Relaxed structures from a DFT study of these cases:
- a Si dangling bond (backed by three C) with P in place of the Si near the interface of SiO2 on the polar faces of 4H-SiC
- a Si dangling bond (backed by three C) near the interface of SiO2 on the polar faces of 4H-SiC

They can include metastable forms and reference structures, such as a clean host or a free molecule. Learned potentials proposed many of the starting structures, and made any amorphous part.

A periodic cell (C91H7O63PSi119, charge +2), relaxed in r2SCAN:
281
Lattice="11.0972 0 0 -0.4268 11.089 0 -0.8096 0.6209 25.9901" pbc="T T T"
C 4.064 4.631 0.499
C 4.934 1.632 0.646
C 3.175 7.622 0.622
C 7.964 1.036 0.733
C 0.976 5.298 0.723
C 6.162 6.859 0.696
C 8.279 9.024 0.697
C 10.854 0.109 0.758
C 1.89 2.379 0.757
C 10.017 3.047 0.781
C 7.037 3.886 0.775
C 9.188 6.063 0.812
C 0.187 8.285 0.8
C 5.307 9.813 0.781
C 2.321 10.556 0.754
Si 3.63 2.896 1.224
Si 2.759 5.85 1.157
Si 6.599 2.171 1.339
Si 5.742 5.127 1.282
Si 7.857 7.318 1.342
Si 4.882 8.081 1.322
Si 1.901 8.815 1.332
Si 7.038 10.318 1.26
Si 1.463 0.657 1.369
Si 0.609 3.575 1.373
Si 8.742 4.313 1.381
Si -0.221 6.582 1.427
Si 9.986 9.496 1.365
Si 4.037 11.04 1.353
Si 9.637 1.361 1.486
C 2.757 5.84 3.124
C 6.6 2.148 3.235
C 3.626 2.896 3.162
C 5.735 5.108 3.193
C 7.882 7.316 3.233
C 4.885 8.069 3.216
C 1.912 8.802 3.23
C 7.04 10.308 3.191
C 4.041 11.033 3.241
C 1.475 0.665 3.258
C 9.608 1.385 3.329
C 0.625 3.606 3.261
C 8.741 4.353 3.263
C -0.215 6.569 3.288
C 10.006 9.518 3.257
Si 3.191 1.176 3.846
Si 5.316 3.384 3.833
Si 2.347 4.123 3.809
Si 7.444 5.591 3.845
Si 4.456 6.338 3.812
Si 1.504 7.069 3.838
Si 6.599 8.568 3.826
Si 6.177 0.426 3.852
Si 0.216 1.892 3.91
Si 8.305 2.63 3.881
Si 10.451 4.84 3.881
Si 9.588 7.801 3.877
Si 3.614 9.304 3.853
Si 0.625 10.024 3.867
Si 8.732 10.748 3.888
C 5.322 3.38 5.747
C 2.351 4.123 5.736
C 4.464 6.341 5.731
C 1.502 7.071 5.749
C 6.601 8.563 5.74
C 6.179 0.416 5.758
C 3.192 1.171 5.762
C 0.209 1.894 5.796
C 8.305 2.631 5.775
C 10.451 4.847 5.773
C 7.451 5.594 5.75
C 9.593 7.806 5.772
C 3.617 9.302 5.762
C 0.63 10.028 5.775
C 8.733 10.754 5.78
Si 1.491 0.667 6.393
Si 9.587 1.394 6.379
Si 6.594 2.137 6.372
Si 3.622 2.892 6.376
Si 0.648 3.624 6.369
Si 8.736 4.36 6.366
Si 5.739 5.109 6.354
Si 2.773 5.841 6.365
Si -0.208 6.576 6.356
Si 7.875 7.325 6.356
Si 4.896 8.066 6.359
Si 1.917 8.797 6.372
Si 10.018 9.531 6.387
Si 7.025 10.277 6.388
Si 4.046 11.026 6.381
C 1.49 0.669 8.301
C 9.587 1.392 8.265
C 6.592 2.13 8.27
C 3.624 2.887 8.294
C 0.653 3.624 8.264
C 8.742 4.36 8.264
C 5.74 5.113 8.256
C 2.772 5.841 8.287
C -0.202 6.582 8.254
C 7.877 7.332 8.251
C 4.902 8.066 8.271
C 1.918 8.797 8.285
C 10.021 9.537 8.288
C 7.026 10.282 8.293
C 4.045 11.023 8.297
Si 10.047 3.105 8.85
Si 7.005 3.859 8.845
Si 9.175 6.114 8.824
Si 7.883 0.921 8.916
Si 4.895 1.655 8.938
Si 1.922 2.399 8.921
Si 4.049 4.607 8.906
Si 1.062 5.34 8.883
Si 6.179 6.833 8.89
Si 3.207 7.569 8.89
Si 0.205 8.306 8.878
Si 8.306 9.05 8.903
Si 5.323 9.789 8.918
Si 2.343 10.524 8.905
Si -0.656 11.269 8.906
C 10.06 3.095 10.723
C 7.001 3.856 10.71
C 9.181 6.122 10.705
C 7.886 0.929 10.839
C 1.92 2.406 10.841
C 4.056 4.609 10.848
C 1.065 5.337 10.827
C 6.186 6.834 10.803
C 3.213 7.57 10.826
C 0.205 8.301 10.803
C 8.308 9.05 10.812
C 5.323 9.79 10.833
C 2.339 10.521 10.827
C -0.658 11.275 10.811
C 4.89 1.656 10.882
Si 8.749 4.35 11.125
Si -0.229 6.568 11.329
Si 1.476 0.675 11.419
Si 5.794 5.1 11.406
Si 2.778 5.844 11.377
Si 7.9 7.311 11.406
Si 1.912 8.793 11.357
Si 10.014 9.555 11.406
Si 9.592 1.425 11.461
Si 6.615 2.17 11.467
Si 3.609 2.895 11.512
Si 0.609 3.603 11.457
Si 4.931 8.073 11.463
Si 7.033 10.289 11.45
Si 4.041 11.004 11.485
C 8.769 4.358 12.856
C 1.491 0.657 13.279
C 5.826 5.091 13.292
C 7.948 7.271 13.311
C 10.026 9.563 13.284
C 7.031 10.288 13.345
C 9.59 1.453 13.448
C 6.623 2.194 13.412
C 0.573 3.606 13.412
C 2.76 5.888 13.399
C -0.18 6.554 13.427
C 4.948 8.072 13.413
C 1.882 8.726 13.356
C 4.02 10.984 13.406
C 3.586 2.934 13.481
P 1.482 7.055 13.662
Si 7.66 5.446 13.836
Si 8.365 2.879 13.911
Si 10.222 4.747 13.911
Si 9.612 7.857 13.911
Si 0.596 10.057 13.925
Si 6.178 0.437 13.989
Si 3.168 1.148 13.992
Si 0.229 1.852 14.015
Si 5.349 3.428 14.007
Si 4.615 6.337 13.952
Si 6.697 8.542 13.988
Si 8.727 10.789 13.964
Si 2.228 4.153 14.071
Si 3.622 9.238 14.069
C 8.737 4.404 15.191
O 9.559 7.971 15.531
O 6.033 0.436 15.591
O 2.955 1.028 15.616
O 5.466 3.672 15.634
O 4.817 6.222 15.565
O 7.001 8.563 15.615
O 0.684 10.206 15.556
O 8.741 10.524 15.59
O 0.436 1.653 15.667
O 1.949 4.464 15.657
O 3.336 9.029 15.664
Si 8.482 9.024 16.19
Si 1.533 0.548 16.264
H 8.727 4.442 16.277
Si 5.165 4.972 16.565
O 2.287 6.824 16.798
H 10.384 1.802 17.14
Si 2.324 5.211 17.067
Si 3.012 8.271 17.091
Si 6.184 0.727 17.169
O 7.419 1.754 17.328
O 3.818 4.725 17.412
O 4.844 1.438 17.745
O 6.253 5.312 17.691
O 4.452 8.117 17.796
O 8.718 8.966 17.751
O 6.008 10.353 17.832
O 1.205 11.495 17.854
O 9.979 1.523 17.97
O 2.024 9.09 18.064
O 1.453 4.7 18.32
Si 8.567 2.147 18.407
O 8.682 3.773 18.518
Si 5.501 9.032 18.636
O 8.894 6.48 18.709
O 6.712 8.044 19.039
Si 8.33 7.979 18.98
Si 1.42 10.303 18.973
Si 4.495 2.221 19.131
O 2.941 2.664 19.178
Si 5.854 5.037 19.292
O 5.448 3.479 19.372
Si 8.67 5.071 19.501
Si 1.85 3.763 19.622
O -0.009 9.986 19.632
O 8.115 1.444 19.788
H 4.802 5.925 19.772
O 4.771 9.557 19.956
O 0.501 3.042 20.148
O 7.2 5.208 20.168
O 2.436 10.638 20.201
O 4.858 1.176 20.296
O 8.972 8.582 20.316
O 9.779 4.88 20.646
Si 3.998 10.763 20.686
Si 10.041 9.68 20.834
O 2.429 4.676 20.853
Si 8.647 1.171 21.289
Si -0.527 3.614 21.284
O 9.226 10.988 21.317
O 9.518 2.478 21.709
O 1.049 6.709 21.746
O -0.249 9.025 22.072
O 7.33 0.943 22.219
Si 1.651 5.259 22.166
O 4.512 10.662 22.215
O 0.415 4.219 22.477
Si 0.191 7.641 22.757
Si 5.61 11.515 23.072
O 9.968 6.792 23.201
O 2.537 5.513 23.496
O 5.208 1.556 23.84
O 1.143 7.923 24.043
O 8.835 4.458 24.097
O 4.11 3.698 24.22
O 9.767 2.029 24.309
O 5.086 5.985 24.309
O 3.942 8.179 24.265
O 6.687 8.236 24.277
O 2.398 10.119 24.332
O 8.708 10.374 24.328
O 6.154 10.638 24.303
O 0 11.226 24.33
O 2.61 1.59 24.37
Si 9.594 5.874 24.469
Si 3.682 5.176 24.596
Si 4.067 2.204 24.749
Si 5.327 7.509 24.813
Si 2.447 8.562 24.757
Si 7.318 9.664 24.829
Si 1.5 11.317 24.898
Si 9.634 11.623 24.878
Si 8.8 3.118 25.038
O 7.449 2.135 25.325
O -0.088 5.66 25.284
O 8.557 6.763 25.356
H 0.999 3.011 25.651
H 6.259 4.494 25.669
H -0.641 8.858 25.694
H 4.465 10.445 25.678

A periodic cell (C91H7O63PSi119, charge +2), relaxed in HSE06:
281
Lattice="11.0972 0 0 -0.4268 11.089 0 -0.8096 0.6209 25.9901" pbc="T T T"
C 4.062 4.633 0.513
C 3.171 7.624 0.639
C 7.967 1.045 0.748
C 4.937 1.633 0.664
C 0.973 5.299 0.736
C 6.158 6.862 0.716
C 8.275 9.031 0.715
C 10.854 0.113 0.783
C 1.891 2.38 0.778
C 10.017 3.05 0.807
C 7.036 3.889 0.794
C 9.188 6.066 0.821
C 0.186 8.289 0.821
C 5.309 9.817 0.797
C 2.321 10.559 0.776
Si 3.632 2.897 1.24
Si 2.756 5.851 1.175
Si 5.739 5.128 1.298
Si 4.879 8.085 1.338
Si 7.038 10.326 1.28
Si 1.463 0.66 1.391
Si 6.6 2.174 1.36
Si 0.61 3.578 1.395
Si 8.741 4.318 1.4
Si -0.222 6.583 1.446
Si 7.856 7.321 1.355
Si 1.899 8.818 1.351
Si 9.984 9.499 1.384
Si 4.038 11.043 1.37
Si 9.637 1.364 1.51
C 2.757 5.842 3.136
C 3.627 2.898 3.175
C 5.733 5.11 3.206
C 7.881 7.318 3.245
C 4.884 8.072 3.229
C 1.912 8.804 3.246
C 7.04 10.312 3.205
C 1.475 0.667 3.275
C 9.607 1.387 3.349
C 6.6 2.151 3.252
C 0.625 3.608 3.279
C 8.741 4.356 3.278
C -0.215 6.57 3.304
C 10.005 9.52 3.272
C 4.041 11.035 3.255
Si 5.316 3.387 3.845
Si 2.348 4.125 3.821
Si 4.455 6.34 3.822
Si 1.505 7.07 3.85
Si 6.599 8.571 3.835
Si 6.177 0.428 3.864
Si 3.192 1.179 3.858
Si 0.217 1.894 3.924
Si 8.304 2.633 3.894
Si 10.451 4.842 3.894
Si 7.443 5.594 3.855
Si 9.587 7.803 3.888
Si 3.614 9.307 3.865
Si 0.625 10.025 3.88
Si 8.731 10.749 3.901
C 2.352 4.124 5.742
C 4.463 6.343 5.737
C 6.6 8.565 5.744
C 6.178 0.417 5.765
C 3.193 1.173 5.77
C 0.209 1.895 5.806
C 8.305 2.632 5.783
C 5.321 3.381 5.754
C 10.451 4.848 5.781
C 7.45 5.596 5.757
C 1.503 7.072 5.756
C 9.593 7.806 5.779
C 3.617 9.304 5.769
C 0.63 10.028 5.784
C 8.732 10.754 5.788
Si 1.492 0.667 6.398
Si 9.586 1.394 6.382
Si 6.594 2.138 6.376
Si 3.623 2.893 6.381
Si 0.649 3.625 6.372
Si 8.735 4.361 6.37
Si 5.739 5.111 6.356
Si 2.773 5.842 6.37
Si -0.208 6.578 6.359
Si 7.874 7.327 6.358
Si 4.896 8.067 6.362
Si 1.917 8.798 6.377
Si 10.018 9.532 6.391
Si 7.024 10.278 6.392
Si 4.046 11.027 6.386
C 7.876 7.333 8.249
C 1.49 0.669 8.302
C 9.586 1.391 8.264
C 6.591 2.13 8.27
C 3.625 2.887 8.295
C 0.655 3.624 8.263
C 8.742 4.36 8.264
C 5.739 5.114 8.255
C 2.772 5.841 8.287
C -0.201 6.583 8.253
C 4.903 8.066 8.271
C 1.919 8.798 8.286
C 10.021 9.537 8.288
C 7.026 10.282 8.294
C 4.045 11.023 8.297
Si 10.048 3.104 8.844
Si 7.004 3.859 8.838
Si 9.175 6.115 8.818
Si 7.883 0.921 8.913
Si 4.895 1.655 8.938
Si 1.922 2.399 8.918
Si 4.049 4.607 8.904
Si 1.063 5.34 8.881
Si 6.179 6.833 8.885
Si 3.208 7.569 8.887
Si 0.206 8.306 8.874
Si 8.306 9.05 8.899
Si 5.322 9.789 8.915
Si 2.344 10.524 8.904
Si -0.656 11.269 8.902
C 10.062 3.092 10.713
C 6.999 3.854 10.699
C 9.182 6.123 10.694
C 7.886 0.928 10.832
C 1.921 2.406 10.834
C 4.056 4.607 10.841
C 1.065 5.335 10.819
C 6.186 6.834 10.794
C 3.214 7.569 10.818
C 0.206 8.3 10.793
C 8.308 9.049 10.803
C 5.322 9.79 10.827
C 2.34 10.521 10.822
C -0.658 11.275 10.802
C 4.889 1.655 10.877
Si 8.749 4.348 11.1
Si -0.229 6.567 11.315
Si 1.912 8.792 11.343
Si 1.476 0.674 11.406
Si 0.609 3.601 11.447
Si 5.795 5.099 11.393
Si 2.779 5.843 11.362
Si 7.901 7.31 11.392
Si 10.014 9.554 11.391
Si 7.032 10.289 11.439
Si 9.592 1.424 11.452
Si 6.615 2.17 11.457
Si 3.609 2.894 11.505
Si 4.932 8.072 11.453
Si 4.042 11.004 11.479
C 8.772 4.356 12.829
C 1.491 0.655 13.264
C 5.83 5.091 13.275
C 7.95 7.266 13.291
C 1.88 8.718 13.343
C 10.026 9.561 13.266
C 7.031 10.287 13.331
C 9.589 1.451 13.433
C 6.625 2.193 13.396
C 0.572 3.603 13.397
C 2.757 5.89 13.386
C -0.174 6.551 13.408
C 4.949 8.07 13.399
C 4.02 10.981 13.399
C 3.585 2.935 13.47
P 1.482 7.051 13.61
Si 7.664 5.442 13.811
Si 8.367 2.88 13.884
Si 10.221 4.743 13.885
Si 4.618 6.335 13.935
Si 9.614 7.854 13.886
Si 0.595 10.055 13.905
Si 8.728 10.783 13.945
Si 6.179 0.437 13.978
Si 3.165 1.147 13.978
Si 0.228 1.848 13.999
Si 5.352 3.429 13.988
Si 6.702 8.538 13.967
Si 2.225 4.154 14.057
Si 3.621 9.232 14.057
C 8.741 4.403 15.155
O 4.816 6.214 15.545
O 9.565 7.962 15.504
O 0.684 10.203 15.532
O 6.045 0.448 15.58
O 2.946 1.025 15.598
O 0.432 1.645 15.648
O 5.473 3.674 15.611
O 1.939 4.476 15.638
O 7.011 8.554 15.589
O 3.33 9.013 15.648
O 8.747 10.509 15.567
Si 1.528 0.541 16.244
H 8.73 4.439 16.241
Si 8.49 9.01 16.163
Si 5.162 4.966 16.544
O 2.293 6.82 16.791
H 10.375 1.812 17.116
Si 2.324 5.21 17.05
Si 3.008 8.268 17.082
Si 6.181 0.733 17.159
O 7.42 1.745 17.336
O 3.815 4.712 17.381
O 4.846 1.454 17.728
O 6.24 5.303 17.676
O 8.72 8.942 17.722
O 4.442 8.134 17.796
O 5.988 10.36 17.822
O 1.2 11.478 17.832
O 9.981 1.54 17.95
O 2.01 9.079 18.047
O 1.462 4.705 18.309
Si 8.571 2.149 18.403
O 8.673 3.774 18.509
Si 5.499 9.039 18.631
O 8.889 6.474 18.716
Si 8.329 7.976 18.963
O 6.714 8.054 19.021
Si 1.419 10.295 18.959
Si 4.487 2.224 19.117
O 2.935 2.666 19.171
Si 5.841 5.037 19.276
O 5.43 3.484 19.37
Si 8.656 5.064 19.5
Si 1.851 3.771 19.613
O 0 9.988 19.638
O 8.142 1.449 19.789
H 4.792 5.931 19.751
O 4.789 9.559 19.963
O 0.5 3.057 20.133
O 7.184 5.206 20.154
O 2.448 10.626 20.176
O 4.851 1.174 20.272
O 8.975 8.587 20.291
O 9.753 4.857 20.652
Si 4.002 10.765 20.675
O 2.43 4.68 20.845
Si 10.044 9.671 20.83
Si 8.659 1.163 21.291
Si -0.524 3.607 21.279
O 9.222 10.971 21.318
O 9.547 2.455 21.717
O 1.055 6.7 21.761
O -0.259 9.001 22.066
O 7.334 0.948 22.211
Si 1.659 5.25 22.165
O 4.512 10.684 22.206
O 0.423 4.212 22.464
Si 0.196 7.631 22.768
Si 5.615 11.523 23.068
O 9.98 6.782 23.227
O 2.543 5.488 23.498
O 5.214 1.556 23.85
O 1.151 7.925 24.047
O 8.835 4.46 24.133
O 4.128 3.698 24.246
O 9.757 2.03 24.337
O 5.079 5.993 24.328
O 3.938 8.186 24.289
O 6.684 8.241 24.309
O 6.161 10.64 24.292
O 2.62 1.59 24.393
O 2.388 10.122 24.355
O 8.71 10.379 24.361
O 0 11.244 24.358
Si 9.596 5.873 24.497
Si 3.683 5.173 24.609
Si 4.078 2.203 24.766
Si 5.32 7.514 24.835
Si 2.443 8.566 24.775
Si 7.315 9.673 24.846
Si 1.5 11.324 24.921
Si 9.633 11.629 24.906
Si 8.799 3.119 25.07
O -0.092 5.663 25.317
O 7.45 2.14 25.364
O 8.564 6.763 25.382
H 0.999 3.009 25.674
H 6.257 4.497 25.689
H -0.642 8.863 25.717
H 4.47 10.45 25.694

A periodic cell (C91H7O63PSi119, charge +1, net moment 1 μB), relaxed in HSE06:
281
Lattice="11.0972 0 0 -0.4268 11.089 0 -0.8096 0.6209 25.9901" pbc="T T T"
C 4.06 4.633 0.513
C 3.169 7.624 0.638
C 7.966 1.046 0.746
C 4.936 1.633 0.662
C 0.972 5.299 0.736
C 6.156 6.862 0.715
C 8.274 9.031 0.714
C 10.853 0.114 0.782
C 1.889 2.381 0.777
C 10.016 3.051 0.806
C 7.035 3.89 0.792
C 9.187 6.067 0.819
C 0.185 8.29 0.819
C 5.308 9.817 0.795
C 2.32 10.56 0.775
Si 3.63 2.897 1.243
Si 2.754 5.851 1.179
Si 5.737 5.129 1.301
Si 4.877 8.085 1.34
Si 7.036 10.327 1.282
Si 1.462 0.661 1.393
Si 6.599 2.175 1.362
Si 0.609 3.578 1.397
Si 8.74 4.319 1.402
Si -0.223 6.584 1.447
Si 7.855 7.321 1.357
Si 1.898 8.818 1.354
Si 9.983 9.5 1.387
Si 4.037 11.043 1.373
Si 9.636 1.365 1.512
C 2.755 5.842 3.134
C 6.598 2.151 3.25
C 3.625 2.898 3.173
C 5.731 5.111 3.205
C 7.88 7.319 3.243
C 4.882 8.072 3.227
C 1.91 8.805 3.244
C 7.038 10.312 3.203
C 1.473 0.667 3.274
C 9.606 1.388 3.347
C 0.623 3.608 3.277
C 8.739 4.357 3.276
C -0.217 6.571 3.302
C 10.003 9.521 3.27
C 4.039 11.036 3.253
Si 5.314 3.387 3.848
Si 2.346 4.125 3.825
Si 4.453 6.341 3.826
Si 6.596 8.571 3.838
Si 6.175 0.429 3.867
Si 3.19 1.179 3.861
Si 0.215 1.894 3.927
Si 8.303 2.633 3.897
Si 10.449 4.843 3.897
Si 7.441 5.594 3.858
Si 1.502 7.071 3.854
Si 9.585 7.803 3.892
Si 3.611 9.307 3.869
Si 0.623 10.025 3.884
Si 8.73 10.75 3.905
C 2.35 4.125 5.74
C 4.46 6.343 5.734
C 6.597 8.565 5.742
C 6.176 0.417 5.762
C 3.19 1.173 5.767
C 0.207 1.896 5.804
C 8.303 2.632 5.78
C 5.319 3.381 5.751
C 10.449 4.848 5.779
C 7.448 5.596 5.753
C 1.501 7.072 5.753
C 9.591 7.807 5.777
C 3.614 9.304 5.767
C 0.628 10.029 5.782
C 8.73 10.754 5.787
Si 1.489 0.667 6.403
Si 9.585 1.395 6.386
Si 6.592 2.138 6.379
Si 3.62 2.893 6.386
Si 0.647 3.627 6.379
Si 8.734 4.362 6.374
Si 5.736 5.111 6.36
Si 2.77 5.843 6.379
Si -0.209 6.578 6.367
Si 7.871 7.327 6.362
Si 4.893 8.067 6.368
Si 1.914 8.798 6.385
Si 10.017 9.531 6.398
Si 7.021 10.278 6.396
Si 4.043 11.027 6.39
C 5.736 5.114 8.25
C -0.203 6.583 8.25
C 7.872 7.334 8.245
C 1.488 0.67 8.299
C 9.584 1.392 8.262
C 6.589 2.129 8.266
C 3.622 2.887 8.29
C 0.653 3.627 8.262
C 8.74 4.36 8.259
C 2.768 5.842 8.284
C 4.897 8.066 8.269
C 1.916 8.797 8.283
C 10.019 9.536 8.287
C 7.023 10.282 8.292
C 4.042 11.023 8.293
Si 10.047 3.106 8.847
Si 7.001 3.86 8.838
Si 9.174 6.117 8.825
Si 7.881 0.92 8.915
Si 4.891 1.654 8.939
Si 1.919 2.401 8.921
Si 4.045 4.608 8.911
Si 1.06 5.345 8.899
Si 6.175 6.833 8.887
Si 3.201 7.568 8.903
Si 0.205 8.303 8.891
Si 8.304 9.048 8.902
Si 5.318 9.787 8.918
Si 2.34 10.523 8.912
Si -0.657 11.268 8.906
C 10.06 3.093 10.711
C 6.996 3.853 10.694
C 9.181 6.124 10.685
C 7.884 0.927 10.829
C 1.917 2.407 10.832
C 4.05 4.609 10.829
C 1.061 5.339 10.819
C 6.18 6.834 10.79
C 3.207 7.568 10.819
C 0.203 8.297 10.793
C 8.305 9.048 10.801
C 5.319 9.788 10.826
C 2.336 10.52 10.813
C -0.661 11.275 10.801
C 4.888 1.654 10.872
Si 8.746 4.355 11.096
Si 1.478 0.673 11.404
Si 0.609 3.612 11.449
Si 5.785 5.097 11.388
Si 2.773 5.844 11.41
Si -0.234 6.565 11.372
Si 7.898 7.304 11.388
Si 1.907 8.791 11.386
Si 10.018 9.548 11.392
Si 7.029 10.285 11.438
Si 9.592 1.425 11.452
Si 6.613 2.169 11.453
Si 3.608 2.9 11.498
Si 4.919 8.067 11.456
Si 4.033 11.001 11.476
C 8.764 4.354 12.823
C 1.488 0.662 13.262
C 5.824 5.089 13.27
C -0.207 6.549 13.342
C 7.937 7.266 13.287
C 1.881 8.742 13.308
C 10.026 9.559 13.265
C 7.028 10.284 13.329
C 9.588 1.452 13.43
C 6.625 2.189 13.39
C 0.57 3.613 13.4
C 2.766 5.879 13.35
C 4.938 8.065 13.4
C 4.019 10.982 13.397
C 3.585 2.933 13.462
Si 7.655 5.44 13.802
P 1.471 7.06 13.812
Si 8.366 2.883 13.878
Si 10.215 4.769 13.87
Si 4.586 6.32 13.925
Si 9.615 7.835 13.869
Si 0.611 10.047 13.896
Si 8.732 10.779 13.937
Si 6.176 0.434 13.969
Si 3.164 1.149 13.968
Si 0.228 1.858 13.993
Si 5.35 3.426 13.975
Si 2.235 4.177 14.043
Si 6.69 8.532 13.961
Si 3.59 9.226 14.044
C 8.734 4.405 15.145
O 4.804 6.2 15.543
O 9.562 7.955 15.493
O 0.68 10.206 15.53
O 6.05 0.448 15.577
O 2.947 1.029 15.593
O 0.427 1.648 15.647
O 5.481 3.661 15.602
O 1.954 4.482 15.638
O 7.008 8.555 15.587
O 3.326 8.989 15.647
O 8.744 10.51 15.562
Si 8.492 9.006 16.144
Si 1.527 0.542 16.23
H 8.717 4.441 16.23
Si 5.164 4.952 16.529
O 2.322 6.802 16.884
Si 6.189 0.738 17.149
H 10.375 1.782 17.096
Si 2.342 5.189 17.058
Si 3.022 8.262 17.086
O 7.426 1.753 17.334
O 3.831 4.673 17.388
O 4.855 1.458 17.729
O 6.245 5.295 17.664
O 8.729 8.943 17.708
O 4.462 8.148 17.798
O 6.004 10.375 17.834
O 1.206 11.487 17.824
O 9.991 1.546 17.947
O 2.031 9.09 18.052
O 1.473 4.667 18.311
Si 8.58 2.152 18.394
O 8.681 3.776 18.509
Si 5.516 9.048 18.63
O 8.903 6.477 18.713
Si 8.345 7.981 18.948
Si 1.436 10.308 18.947
O 6.731 8.062 19.024
Si 4.505 2.223 19.12
O 2.95 2.646 19.204
Si 5.847 5.039 19.26
O 5.442 3.486 19.381
Si 8.662 5.068 19.492
Si 1.859 3.754 19.62
O 0.021 10.003 19.643
H 4.798 5.935 19.736
O 8.153 1.454 19.786
O 4.81 9.557 19.971
O 0.506 3.044 20.149
O 7.188 5.215 20.142
O 2.466 10.642 20.167
O 4.887 1.172 20.271
O 8.996 8.591 20.276
O 9.757 4.856 20.649
Si 4.019 10.767 20.669
Si 10.057 9.677 20.822
O 2.429 4.673 20.852
Si 8.663 1.165 21.286
Si -0.523 3.606 21.28
O 9.228 10.972 21.316
O 9.546 2.456 21.724
O 1.056 6.7 21.762
O -0.255 9.003 22.064
O 7.338 0.946 22.208
Si 1.657 5.248 22.166
O 4.513 10.687 22.207
O 0.418 4.215 22.469
Si 0.196 7.632 22.766
Si 5.617 11.526 23.065
O 9.979 6.784 23.226
O 2.54 5.488 23.5
O 5.217 1.561 23.848
O 1.15 7.925 24.046
O 8.835 4.46 24.132
O 4.126 3.699 24.245
O 9.758 2.032 24.338
O 5.076 5.995 24.327
O 3.936 8.187 24.288
O 6.679 8.244 24.307
O 6.162 10.644 24.29
O 2.623 1.588 24.39
O 2.384 10.121 24.354
O 8.71 10.38 24.361
O 0 11.247 24.357
Si 9.596 5.875 24.496
Si 3.681 5.173 24.612
Si 4.079 2.203 24.766
Si 5.318 7.516 24.837
Si 2.441 8.566 24.777
Si 7.313 9.675 24.847
Si 1.499 11.325 24.923
Si 9.632 11.63 24.908
Si 8.799 3.121 25.071
O -0.093 5.666 25.315
O 7.449 2.142 25.362
O 8.561 6.763 25.379
H 0.997 3.01 25.673
H 6.256 4.497 25.688
H -0.644 8.865 25.715
H 4.47 10.45 25.693
